Relaxed crystal structures

FeGaB (Cmcm), relaxed in r2SCAN:
{"group": "Cmcm", "cell": {"a": 2.985, "b": 13.594, "c": 3.038}, "sites": [["Fe", "4c", 0, 0.4165, 0.25], ["Ga", "4c", 0, 0.1928, 0.25], ["B", "4c", 0, 0.0309, 0.25]]}

Fe2GaB2 (I41/amd), relaxed in r2SCAN:
{"group": "I4_1/amd", "origin": 1, "cell": {"a": 2.899, "c": 21.754}, "sites": [["Ga", "4a", 0, 0, 0], ["Fe", "8e", 0, 0, 0.4262], ["B", "8e", 0, 0, 0.1034]]}

Fe2GaB2 (Cmcm), relaxed in r2SCAN:
{"group": "Cmcm", "cell": {"a": 2.857, "b": 23.695, "c": 2.896}, "sites": [["Ga", "4c", 0, 0.0486, 0.25], ["Fe", "4c", 0, 0.378, 0.25], ["Fe", "4c", 0, 0.7173, 0.25], ["B", "4c", 0, 0.1479, 0.25], ["B", "4c", 0, 0.8108, 0.25]]}
